Relaxed structures from a DFT study of interstitial H in amorphous In-Ga-Zn oxide (In:Ga:Zn = 2:1:1)

They can include metastable forms and reference structures, such as a clean host or a free molecule. Learned potentials proposed many of the starting structures, and made any amorphous part.

A periodic cell (Ga18HIn36O99Zn18, charge +1), relaxed in HSE06:
172
Lattice="13.1053 0 0 0 13.1053 0 0 0 13.1053" pbc="T T T"
O 4.881 11.341 0.066
O 2.126 2.134 0.236
O 10.558 6.732 0.298
O 8.952 4.373 0.379
In 11.081 4.657 0.443
O 2.305 5.505 0.351
In 2.801 11.029 0.419
Zn 11.923 11.867 0.472
O 6.472 0.477 0.569
O 12.349 0.978 0.553
In 8.555 13.1 0.612
Ga 1.069 0.672 0.673
In 7.965 6.291 0.781
Ga 8.968 9.759 0.808
In 4.373 5.538 0.877
O 7.729 8.369 1.004
In 5.698 2.348 1.069
O 1.826 9.328 1.178
In 1.017 6.898 1.342
O 10.315 12.429 1.541
O 12.653 5.436 1.619
O 4.883 8.691 1.57
O 6.214 5.75 1.87
In 5.433 12.113 2.009
In 10.966 1.33 2.126
O 8.893 1.564 2.057
O 12.626 11.19 2.073
O 4.325 1.308 2.258
In 2.584 2.596 2.286
O 10.882 3.461 2.312
Ga 0.425 9.69 2.326
O 1.532 0.353 2.437
In 10.641 7.634 2.418
O 12.656 8.102 2.378
O 9.844 9.573 2.421
O 3.539 11.207 2.42
In 8.819 3.834 2.504
O 6.985 10.788 2.511
O 6.861 3.073 2.565
O 3.855 4.262 2.584
O 9.191 6.061 2.679
O 2.544 7.082 2.724
O 0.566 2.837 2.836
In 6.564 8.771 2.787
In 3.271 9.011 2.892
In 10.88 11.279 3.249
In 12.537 4.391 3.364
O 6.267 0.097 3.632
Zn 7.613 1.43 3.576
In 5.833 4.475 3.739
Zn 2.267 12.039 3.679
Zn 3.073 5.632 3.804
O 11.595 0.511 3.913
O 1.488 9.908 3.894
Ga 4.617 1.192 4.137
In 0.471 1.175 4.158
Zn 7.577 11.657 4.153
O 2.687 2.081 4.408
O 6.959 7.644 4.442
O 4.764 9.123 4.36
O 7.896 4.505 4.61
O 10.262 7.858 4.609
O 9.416 11.716 4.636
O 4.732 5.832 4.791
In 8.614 6.487 4.8
O 3.884 12.721 4.822
O 8.793 1.725 5.015
O 5.425 2.629 4.984
O 11.621 5.06 5.022
O 11.928 10.395 4.955
O 1.736 5.064 5.122
Zn 10.085 0.358 5.26
Ga 5.148 7.54 5.343
Ga 0.346 9.398 5.282
Zn 4.733 10.883 5.349
O 1.107 12.631 5.297
O 0.339 7.549 5.548
Ga 1.997 3.293 5.624
O 0.223 2.686 5.705
Zn 10.308 9.613 5.679
O 6.598 11.03 5.69
In 11.502 6.907 6.064
O 3.13 7.733 6.122
In 8.14 3.185 6.294
Ga 1.783 6.523 6.306
In 11.901 3.806 6.649
In 2.835 12.912 6.666
O 9.552 6.256 6.759
O 3.53 10.967 6.834
Zn 4.891 2.541 6.879
O 0.722 10.186 6.938
In 12.873 12.125 6.899
O 11 0.075 6.997
O 5.788 7.343 7.023
O 2.931 2.905 7.102
O 10.037 3.213 7.225
O 9.308 10.257 7.19
Ga 7.511 10.684 7.157
O 11.225 8.555 7.347
In 2.591 9.26 7.417
O 6.816 2.067 7.513
O 4.431 0.621 7.831
Zn 6.324 0.256 7.882
O 1.145 0.36 7.851
O 7.501 4.658 7.858
O 12.257 5.629 7.854
Zn 5.772 5.675 7.87
O 2.143 5.43 7.953
Zn 10.675 1.699 8.156
O 1.05 7.896 8.224
O 7.777 12.23 8.184
O 4.942 4.002 8.421
Ga 8.954 5.63 8.385
H 11.657 6.186 8.368
Zn 5.432 8.479 8.507
O 6.953 9.618 8.519
In 9.993 11.983 8.498
O 12.416 2.806 8.61
Ga 3.092 3.921 8.693
In 9.613 8.741 8.749
In 12.661 9.281 8.744
O 12.084 11.352 8.779
Ga 0.757 1.681 9.051
Zn 6.684 3.252 9.08
O 3.751 9.177 9.114
Ga 1.257 6.413 9.209
O 8.348 7.214 9.243
Zn 3.498 0.564 9.564
O 10.002 0.745 9.655
O 2.336 2.431 9.695
O 5.535 6.732 9.704
O 9.843 4.899 9.841
O 9.322 10.54 9.934
In 11.761 4.258 10.009
O 11.28 8.178 10.006
O 2.47 12.026 9.953
Ga 3.625 10.634 10.182
In 7.228 10.857 10.19
O 5.229 11.471 10.329
O 0.25 5.462 10.416
O 0.069 0.882 10.544
O 0.668 9.807 10.531
O 7.726 2.837 10.6
O 3.268 4.671 10.587
O 2.394 7.122 10.603
Ga 7.104 7.281 10.633
Ga 8.535 1.205 10.727
In 0.451 11.911 10.672
Ga 4.114 6.327 10.802
O 7.396 12.903 10.887
O 4.389 1.231 11.146
O 6.692 8.991 11.255
Zn 8.564 4.379 11.453
Ga 1.684 8.627 11.489
Zn 10.069 10.981 11.642
In 11.496 1.218 11.71
In 3.278 2.848 11.747
O 11.656 12.086 11.717
Zn 1.494 5.563 11.82
O 7.634 6.055 11.831
O 3.224 9.663 11.841
O 11.543 3.421 11.887
In 5.568 12.866 11.869
In 11.496 7.955 12.024
O 9.509 1.189 12.298
O 4.707 6.93 12.406
O 0.443 7.638 12.474
In 5.251 8.989 12.723
O 10.538 9.547 12.846
O 1.333 12.237 12.769
O 8.418 11.184 12.863
O 4.785 3.663 12.963

A periodic cell (Ga18HIn36O99Zn18, charge +1), relaxed in r2SCAN:
172
Lattice="13.1053 0 0 0 13.1053 0 0 0 13.1053" pbc="T T T"
O 4.873 11.358 0.071
O 2.205 2.12 0.246
O 2.424 5.624 0.274
O 10.513 6.784 0.356
In 2.763 11.06 0.436
Zn 11.812 11.556 0.445
O 8.999 4.348 0.463
In 11.122 4.668 0.473
In 8.577 0.001 0.565
O 6.487 0.488 0.576
O 12.394 1.185 0.551
Ga 1.055 0.702 0.666
In 4.496 5.59 0.759
In 8.126 6.329 0.841
Ga 9.002 9.844 0.922
In 5.729 2.388 1.074
O 7.821 8.402 1.053
O 1.831 9.332 1.213
In 1.056 6.933 1.3
O 10.344 12.424 1.517
O 12.725 5.433 1.598
O 4.849 8.591 1.558
O 6.281 5.822 1.858
O 8.93 1.575 2.009
In 5.431 12.172 2.032
In 11.004 1.337 2.094
O 12.672 11.226 2.095
O 4.428 1.266 2.316
In 2.664 2.545 2.296
O 1.579 0.378 2.433
O 10.951 3.473 2.381
O 12.675 8.113 2.398
Ga 0.439 9.702 2.383
O 3.549 11.207 2.436
O 3.963 4.244 2.491
In 10.669 7.68 2.533
O 9.878 9.64 2.536
O 6.982 10.784 2.481
O 6.891 3.067 2.602
In 8.887 3.825 2.622
O 9.264 6.078 2.763
O 2.444 7.101 2.828
In 6.55 8.745 2.776
O 0.675 2.882 2.912
In 3.265 9.003 2.913
In 10.938 11.374 3.317
In 12.624 4.457 3.405
Zn 7.682 1.34 3.476
O 6.32 0.072 3.719
In 5.902 4.6 3.662
Zn 3.105 5.568 3.667
Zn 2.313 12.051 3.703
O 11.598 0.485 3.908
O 1.5 9.916 3.948
In 0.472 1.164 4.141
Zn 7.596 11.592 4.148
Ga 4.708 1.193 4.234
O 4.788 9.107 4.344
O 2.874 2.097 4.424
O 6.946 7.578 4.419
O 7.891 4.543 4.597
O 9.404 11.81 4.64
O 10.343 7.869 4.713
O 4.686 5.812 4.781
O 8.854 1.837 4.906
In 8.654 6.515 4.863
O 3.93 12.695 4.875
O 1.73 5.012 4.986
O 5.611 2.603 5.143
O 11.645 5.081 5.069
O 11.977 10.492 5.07
Zn 10.069 0.429 5.262
Ga 5.138 7.521 5.344
O 1.127 12.624 5.276
Ga 0.382 9.408 5.358
Zn 4.735 10.841 5.373
Ga 2.056 3.271 5.59
O 0.37 7.55 5.64
O 0.296 2.622 5.72
Zn 10.373 9.595 5.728
O 6.62 10.871 5.656
In 7.726 3.016 6.128
O 3.173 7.728 6.132
Ga 1.87 6.465 6.152
In 11.537 6.868 6.278
In 12.049 3.819 6.684
In 2.796 12.812 6.71
O 9.498 6.344 6.843
O 3.549 10.88 6.872
In 12.819 12.121 6.861
O 10.963 0.17 6.985
Zn 4.83 2.464 6.984
O 5.85 7.325 7
O 0.753 10.211 7.004
O 2.921 2.941 7.12
Ga 7.525 10.623 7.146
O 9.999 3.4 7.224
O 9.345 10.333 7.167
O 11.202 8.605 7.408
In 2.566 9.175 7.52
O 6.773 1.915 7.66
O 7.46 4.52 7.723
O 2.082 5.457 7.847
O 1.098 0.357 7.852
O 4.345 0.598 7.87
O 12.28 5.559 7.917
Zn 5.835 5.66 7.856
Ga 9.211 4.97 8.011
Zn 6.183 0.13 8.052
Zn 10.598 1.791 8.117
O 7.663 12.132 8.246
O 4.937 4.012 8.417
O 0.986 7.971 8.415
Zn 5.512 8.458 8.496
O 7.161 9.442 8.522
In 9.968 12.018 8.488
O 12.35 2.786 8.623
Ga 3.065 3.997 8.694
In 9.523 8.717 8.743
In 12.588 9.344 8.845
O 12.053 11.423 8.784
Ga 0.744 6.246 8.856
Ga 0.723 1.7 9.043
Zn 6.631 3.237 9.113
O 3.853 9.163 9.145
Zn 3.401 0.61 9.595
O 9.932 0.79 9.583
O 8.399 7.219 9.639
O 2.308 2.465 9.684
O 5.568 6.717 9.653
O 9.711 4.923 9.796
O 9.333 10.565 9.938
O 2.458 12.023 9.926
In 11.682 4.368 9.963
H 9.01 6.515 9.962
O 11.181 8.27 10.104
Ga 3.644 10.655 10.168
In 7.242 10.835 10.189
O 5.249 11.511 10.269
O 0.258 5.42 10.414
O 3.29 4.709 10.547
O 0.09 0.932 10.579
O 7.679 2.844 10.628
O 2.407 7.174 10.623
O 0.589 9.87 10.624
Ga 8.517 1.219 10.709
Ga 4.073 6.424 10.708
In 0.434 11.963 10.694
Ga 6.922 7.245 10.868
O 7.419 12.894 10.929
O 4.39 1.262 11.119
O 6.647 9.039 11.292
Ga 1.667 8.636 11.431
Zn 8.505 4.291 11.586
Zn 10.058 10.996 11.624
In 11.507 1.279 11.739
In 3.285 2.903 11.732
Zn 1.584 5.667 11.713
O 11.628 12.144 11.745
O 11.441 3.49 11.841
O 3.196 9.722 11.835
O 7.64 5.992 11.938
In 5.562 12.89 11.862
In 11.495 8.039 12.107
O 9.502 1.244 12.275
O 4.917 6.968 12.259
O 0.431 7.663 12.472
In 5.179 9.091 12.732
O 1.32 12.275 12.762
O 4.871 3.688 12.895
O 8.428 11.166 12.864
O 10.69 9.729 13

A periodic cell (Ga18HIn36O99Zn18, charge +1), relaxed in HSE06:
172
Lattice="13.1053 0 0 0 13.1053 0 0 0 13.1053" pbc="T T T"
O 4.863 11.371 0.081
O 2.198 2.135 0.272
O 2.406 5.607 0.26
O 10.534 6.784 0.337
O 8.993 4.37 0.446
In 11.112 4.678 0.448
In 2.775 11.06 0.453
Zn 11.78 11.525 0.47
In 8.586 0.006 0.569
O 6.493 0.48 0.582
O 12.399 1.206 0.576
Ga 1.057 0.713 0.699
In 4.47 5.556 0.747
In 8.111 6.338 0.827
Ga 9.016 9.838 0.914
In 5.714 2.36 1.078
O 7.844 8.399 1.074
O 1.839 9.355 1.226
In 1.055 6.912 1.287
O 10.342 12.436 1.538
O 12.725 5.411 1.565
O 4.867 8.648 1.561
O 6.269 5.816 1.817
O 8.931 1.583 1.999
In 5.437 12.15 2.034
In 10.997 1.335 2.103
O 12.654 11.197 2.113
O 4.412 1.278 2.317
In 2.659 2.56 2.319
O 10.93 3.474 2.348
O 12.675 8.092 2.372
Ga 0.438 9.683 2.391
O 3.551 11.219 2.447
O 1.56 0.397 2.467
O 3.951 4.257 2.489
In 10.669 7.685 2.524
O 9.9 9.638 2.518
O 6.977 10.783 2.505
O 6.883 3.076 2.573
In 8.872 3.83 2.575
O 9.269 6.082 2.734
O 2.464 7.104 2.782
In 6.556 8.758 2.773
In 3.268 9.004 2.906
O 0.687 2.901 2.965
In 10.931 11.364 3.329
In 12.583 4.448 3.36
Zn 7.674 1.355 3.466
In 5.905 4.625 3.61
O 6.31 0.079 3.695
Zn 3.105 5.59 3.678
Zn 2.313 12.07 3.71
O 11.601 0.519 3.909
O 1.495 9.894 3.951
In 0.465 1.177 4.17
Ga 4.703 1.193 4.227
Zn 7.581 11.603 4.171
O 4.776 9.096 4.346
O 2.888 2.111 4.433
O 6.965 7.596 4.406
O 7.88 4.541 4.548
O 9.4 11.831 4.621
O 4.717 5.831 4.746
O 10.345 7.845 4.696
In 8.655 6.504 4.827
O 8.818 1.823 4.925
O 3.926 12.707 4.886
O 1.781 5.02 5.022
O 5.606 2.595 5.143
O 11.702 5.066 5.059
O 11.961 10.452 5.051
Zn 10.071 0.439 5.26
Ga 5.157 7.523 5.339
O 1.115 12.636 5.299
Ga 0.376 9.402 5.359
Zn 4.723 10.832 5.378
Ga 2.07 3.277 5.602
O 0.371 7.548 5.667
O 6.606 10.884 5.679
O 0.326 2.609 5.76
Zn 10.387 9.556 5.752
In 7.664 3.017 6.081
Ga 1.873 6.464 6.184
O 3.171 7.724 6.163
In 11.535 6.85 6.258
In 12.078 3.817 6.682
In 2.796 12.809 6.712
O 9.511 6.287 6.773
O 3.51 10.876 6.854
In 12.833 12.129 6.896
O 10.975 0.156 6.977
Zn 4.82 2.464 6.994
O 5.841 7.325 7.001
O 0.736 10.207 7.002
O 2.929 2.958 7.138
O 10.057 3.382 7.213
O 9.331 10.304 7.174
Ga 7.516 10.605 7.157
O 11.191 8.565 7.426
In 2.547 9.176 7.519
O 6.755 1.92 7.639
O 7.477 4.501 7.684
O 1.114 0.349 7.876
O 4.337 0.583 7.873
O 2.072 5.459 7.879
O 12.283 5.554 7.895
Zn 5.86 5.662 7.865
Zn 6.191 0.134 8.017
Ga 9.239 4.931 7.957
Zn 10.63 1.775 8.115
O 7.659 12.123 8.235
O 4.943 4.028 8.437
O 0.98 7.978 8.44
Zn 5.484 8.455 8.494
O 7.124 9.456 8.54
In 9.955 12.013 8.464
O 12.369 2.788 8.643
Ga 3.071 4.003 8.711
In 9.551 8.744 8.776
In 12.591 9.353 8.842
O 12.015 11.4 8.756
Ga 0.714 6.25 8.85
Ga 0.73 1.693 9.062
Zn 6.65 3.231 9.092
O 3.832 9.192 9.133
O 9.896 0.77 9.543
Zn 3.414 0.612 9.605
O 8.422 7.234 9.617
O 2.309 2.467 9.703
O 9.721 4.938 9.748
O 5.572 6.728 9.673
H 9.013 6.497 9.893
O 9.312 10.581 9.936
In 11.675 4.357 9.959
O 2.464 12.036 9.97
O 11.192 8.326 10.129
Ga 3.639 10.661 10.182
In 7.227 10.841 10.182
O 5.246 11.501 10.3
O 0.209 5.461 10.418
O 0.077 0.918 10.586
O 7.699 2.836 10.612
O 3.288 4.7 10.57
O 2.424 7.177 10.631
O 0.617 9.889 10.608
Ga 8.521 1.202 10.7
Ga 4.081 6.413 10.726
Ga 6.954 7.27 10.841
In 0.467 11.968 10.761
O 7.404 12.893 10.929
O 4.381 1.249 11.152
O 6.647 9.04 11.311
Ga 1.674 8.64 11.419
Zn 8.48 4.3 11.573
Zn 10.066 11.007 11.613
In 3.283 2.887 11.749
Zn 1.582 5.67 11.687
In 11.528 1.277 11.774
O 11.433 3.488 11.834
O 3.2 9.723 11.845
O 11.651 12.141 11.77
O 7.649 6.018 11.922
In 5.563 12.884 11.875
In 11.513 8.043 12.114
O 9.52 1.205 12.254
O 4.886 6.959 12.289
O 0.442 7.694 12.479
In 5.16 9.071 12.723
O 1.347 12.293 12.799
O 4.865 3.661 12.907
O 8.452 11.178 12.883
O 10.69 9.725 12.985

A periodic cell (Ga18HIn36O99Zn18, charge -1), relaxed in r2SCAN:
172
Lattice="13.1053 0 0 0 13.1053 0 0 0 13.1053" pbc="T T T"
O 2.155 2.032 0.144
O 4.887 11.339 0.065
O 9.039 4.282 0.271
In 11.174 4.637 0.341
O 2.386 5.628 0.251
O 10.472 6.709 0.26
In 2.772 10.937 0.426
Zn 11.791 11.653 0.478
Ga 1.051 0.596 0.613
O 6.43 0.605 0.606
O 12.353 0.941 0.553
In 4.465 5.487 0.618
In 8.495 0.052 0.744
In 8.177 6.338 0.679
O 7.737 8.432 0.95
Ga 9.011 9.811 0.941
O 1.746 9.255 1.249
In 5.659 2.507 1.312
In 1.029 6.919 1.307
O 12.734 5.391 1.552
O 6.266 5.86 1.619
O 4.807 8.636 1.556
O 10.286 12.393 1.605
In 5.369 12.195 2.007
In 10.984 1.292 2.114
O 12.578 11.148 2.124
O 8.886 1.579 2.172
In 2.554 2.522 2.19
O 10.999 3.432 2.241
O 4.295 1.213 2.253
In 8.931 3.716 2.325
O 3.908 4.136 2.3
O 1.52 0.299 2.399
Ga 0.32 9.61 2.402
O 3.501 11.147 2.408
O 12.537 8.022 2.452
O 9.131 5.913 2.585
O 9.778 9.535 2.604
O 6.878 10.817 2.632
In 10.509 7.534 2.718
In 6.533 8.795 2.719
O 0.584 2.818 2.837
O 6.908 3.342 2.765
O 2.423 7.048 2.863
In 3.229 8.967 2.931
In 12.583 4.424 3.362
In 10.841 11.322 3.369
Zn 3.147 5.42 3.532
O 6.302 0.181 3.562
In 6.355 5.23 3.632
Zn 2.203 11.945 3.664
O 11.575 0.487 3.948
O 1.445 9.853 3.942
Zn 7.279 1.77 4.04
In 0.469 1.133 4.129
O 6.771 7.353 4.139
Ga 4.509 1.117 4.162
Zn 7.52 11.849 4.168
O 2.737 2.026 4.353
O 4.779 9.133 4.405
O 4.648 5.774 4.68
O 9.334 11.886 4.692
O 10.17 7.734 4.848
O 3.834 12.591 4.771
O 1.782 4.959 4.939
O 8.873 2.031 5.028
O 11.922 10.368 5.001
O 5.548 2.302 5.073
O 11.683 5.031 5.077
O 7.746 4.98 5.213
Zn 10.023 0.524 5.276
Ga 4.963 7.472 5.327
O 1.087 12.58 5.276
Ga 0.334 9.343 5.367
Zn 4.787 10.874 5.377
Ga 2.07 3.231 5.585
In 8.205 7.033 5.641
O 0.373 7.482 5.623
O 0.312 2.593 5.702
Zn 10.387 9.495 5.787
H 7.903 9.094 5.865
O 6.528 11.578 5.908
Ga 1.868 6.402 6.111
O 3.206 7.658 6.184
In 11.511 6.774 6.318
In 8.239 3.38 6.483
In 12.077 3.759 6.707
In 2.82 12.8 6.668
O 6.043 7.21 6.829
O 3.538 10.845 6.836
Zn 4.949 2.436 6.903
Ga 7.676 10.553 6.938
In 12.836 12.139 6.899
O 10.981 0.14 6.998
O 0.737 10.195 6.976
O 2.994 2.881 7.071
O 9.534 6.538 7.222
Zn 6.472 0.107 7.329
O 9.507 10.341 7.263
O 10.153 3.332 7.372
O 11.328 8.576 7.383
O 6.941 2.007 7.526
In 2.562 9.176 7.515
O 4.521 0.499 7.683
O 1.164 0.331 7.842
O 2.126 5.416 7.814
O 12.35 5.51 7.914
Zn 5.869 5.589 7.865
Zn 10.705 1.718 8.198
O 7.574 4.649 8.177
O 7.839 12.148 8.173
O 4.98 3.942 8.372
O 1.029 7.933 8.356
Zn 5.555 8.398 8.364
O 7.014 9.574 8.359
O 12.473 2.7 8.638
In 9.998 12.012 8.555
Ga 3.107 3.95 8.652
Ga 8.964 5.692 8.749
In 9.63 8.727 8.778
In 12.655 9.326 8.828
O 12.114 11.417 8.825
Ga 0.805 6.215 8.855
Ga 0.846 1.629 9.096
Zn 6.638 3.1 9.137
O 3.894 9.07 9.102
Zn 3.86 0.159 9.465
O 8.335 7.296 9.485
O 5.551 6.738 9.561
O 10.051 0.777 9.731
O 2.299 2.571 9.693
O 2.486 11.88 9.835
In 11.763 4.245 9.935
O 9.29 10.536 9.991
In 7.175 10.919 9.965
O 9.843 4.877 10.11
O 11.253 8.271 10.091
Ga 3.653 10.513 10.191
O 5.168 11.552 10.262
O 0.281 5.394 10.401
O 3.376 4.706 10.533
O 0.163 0.851 10.61
Ga 4.076 6.45 10.642
O 2.368 7.124 10.575
O 0.651 9.812 10.599
O 7.652 2.735 10.676
Ga 6.976 7.294 10.738
In 0.462 11.894 10.677
Ga 8.547 1.157 10.798
O 4.43 1.159 10.991
O 7.454 12.818 10.954
O 6.615 9.072 11.174
Zn 8.485 4.278 11.491
Ga 1.651 8.553 11.455
In 3.327 2.775 11.63
In 11.505 1.183 11.708
Zn 1.644 5.539 11.663
Zn 9.927 11.043 11.701
O 11.611 12.062 11.733
O 11.651 3.355 11.837
O 7.542 5.979 11.833
O 3.215 9.614 11.853
In 5.622 12.897 11.914
In 11.453 8.029 12.107
O 4.852 6.975 12.222
O 9.511 1.164 12.379
O 0.384 7.663 12.496
In 5.286 9.035 12.734
O 1.343 12.158 12.736
O 4.883 3.563 12.845
O 10.613 9.697 12.998
O 8.385 11.217 13.027

A periodic cell (Ga18HIn36O99Zn18, charge -1), relaxed in HSE06:
172
Lattice="13.1053 0 0 0 13.1053 0 0 0 13.1053" pbc="T T T"
O 10.465 6.642 0.1
O 4.871 11.359 0.076
O 2.148 2.043 0.166
O 9.025 4.271 0.242
O 2.387 5.625 0.243
In 11.161 4.634 0.304
In 2.776 10.941 0.437
Zn 11.793 11.66 0.496
Ga 1.053 0.603 0.637
O 6.437 0.594 0.618
O 12.355 0.944 0.561
In 4.463 5.458 0.629
In 8.203 6.338 0.644
In 8.506 0.044 0.732
Ga 9.032 9.791 0.929
O 7.772 8.413 0.96
In 5.663 2.482 1.328
In 1.026 6.897 1.292
O 1.75 9.272 1.254
O 12.723 5.378 1.514
O 4.817 8.667 1.548
O 6.285 5.851 1.596
O 10.29 12.394 1.617
In 5.371 12.174 2.015
In 10.981 1.285 2.115
O 8.896 1.578 2.131
O 12.57 11.123 2.133
In 2.545 2.539 2.207
O 10.98 3.422 2.201
O 4.282 1.225 2.258
In 8.915 3.697 2.262
O 3.877 4.15 2.301
O 1.5 0.313 2.424
O 12.521 8.005 2.419
Ga 0.317 9.588 2.401
O 3.496 11.153 2.413
O 9.197 5.914 2.518
O 9.787 9.531 2.597
O 6.862 10.802 2.644
In 6.543 8.786 2.693
O 6.911 3.35 2.757
O 2.413 7.061 2.838
In 10.505 7.553 2.778
O 0.59 2.844 2.879
In 3.226 8.968 2.916
In 12.527 4.421 3.311
In 10.837 11.305 3.364
Zn 3.139 5.441 3.542
O 6.288 0.171 3.558
In 6.385 5.268 3.61
Zn 2.184 11.946 3.669
O 11.581 0.525 3.945
O 1.435 9.841 3.939
Zn 7.236 1.782 4.062
O 6.806 7.377 4.123
Ga 4.484 1.107 4.157
In 0.467 1.152 4.153
Zn 7.518 11.838 4.17
O 2.726 2.029 4.363
O 4.755 9.122 4.4
O 4.676 5.808 4.634
O 9.342 11.887 4.672
O 3.818 12.59 4.778
O 10.174 7.719 4.863
O 8.84 2.01 5.035
O 1.83 4.966 4.979
O 11.893 10.297 4.955
O 5.518 2.282 5.073
O 11.724 5.032 5.059
O 7.741 4.995 5.202
Zn 10.029 0.523 5.265
Ga 4.95 7.481 5.327
O 1.069 12.595 5.301
Ga 0.323 9.341 5.36
Zn 4.775 10.865 5.381
Ga 2.073 3.233 5.599
O 0.326 2.588 5.741
In 8.202 7.041 5.658
O 0.373 7.485 5.651
Zn 10.373 9.487 5.813
H 7.954 9.019 5.936
O 6.534 11.541 5.908
Ga 1.867 6.402 6.139
O 3.199 7.658 6.205
In 11.514 6.769 6.315
In 8.254 3.398 6.462
In 12.08 3.766 6.694
In 2.823 12.799 6.668
O 6.014 7.22 6.831
O 3.501 10.844 6.822
Zn 4.942 2.447 6.908
In 12.861 12.165 6.945
O 10.993 0.125 6.998
O 0.711 10.195 6.97
Ga 7.665 10.577 6.992
O 2.995 2.891 7.088
O 9.556 6.457 7.173
Zn 6.471 0.126 7.335
O 10.167 3.304 7.324
O 9.492 10.349 7.286
O 11.3 8.558 7.409
O 6.937 2.029 7.498
In 2.54 9.179 7.511
O 4.515 0.49 7.689
O 2.127 5.423 7.843
O 1.19 0.34 7.862
O 12.362 5.505 7.893
Zn 5.874 5.6 7.88
Zn 10.72 1.712 8.192
O 7.582 4.658 8.162
O 7.832 12.164 8.188
O 4.976 3.956 8.386
O 1.021 7.94 8.373
Zn 5.528 8.407 8.363
O 6.971 9.607 8.388
O 12.472 2.707 8.645
In 9.998 12.019 8.554
Ga 3.108 3.951 8.668
Ga 8.984 5.691 8.721
In 9.648 8.761 8.813
In 12.656 9.338 8.822
O 12.108 11.414 8.826
Ga 0.789 6.219 8.85
Ga 0.846 1.638 9.109
Zn 6.657 3.108 9.114
O 3.87 9.103 9.088
O 8.354 7.309 9.438
Zn 3.868 0.16 9.479
O 5.553 6.756 9.577
O 10.033 0.767 9.71
O 2.284 2.589 9.72
In 11.775 4.238 9.942
O 2.488 11.896 9.865
O 9.274 10.559 9.996
In 7.165 10.935 9.989
O 9.857 4.863 10.071
O 11.263 8.333 10.107
Ga 3.647 10.525 10.197
O 5.164 11.554 10.287
O 0.255 5.427 10.405
O 0.145 0.835 10.599
O 3.382 4.697 10.56
O 2.393 7.128 10.58
O 0.683 9.824 10.576
O 7.667 2.728 10.654
Ga 4.09 6.434 10.662
Ga 7.007 7.313 10.709
In 0.478 11.893 10.708
Ga 8.547 1.146 10.791
O 4.42 1.156 11.016
O 7.435 12.823 10.972
O 6.614 9.068 11.194
Ga 1.663 8.556 11.441
Zn 8.488 4.287 11.457
Zn 1.657 5.545 11.644
In 11.515 1.173 11.721
In 3.327 2.766 11.653
Zn 9.952 11.028 11.704
O 11.633 12.056 11.747
O 11.644 3.338 11.823
O 7.558 6 11.802
O 3.222 9.62 11.858
In 5.612 12.902 11.934
In 11.48 8.02 12.1
O 4.836 6.953 12.25
O 9.523 1.129 12.358
O 0.403 7.69 12.498
In 5.251 9.004 12.715
O 1.36 12.171 12.758
O 4.878 3.536 12.875
O 10.622 9.671 12.989
O 8.415 11.213 13.04
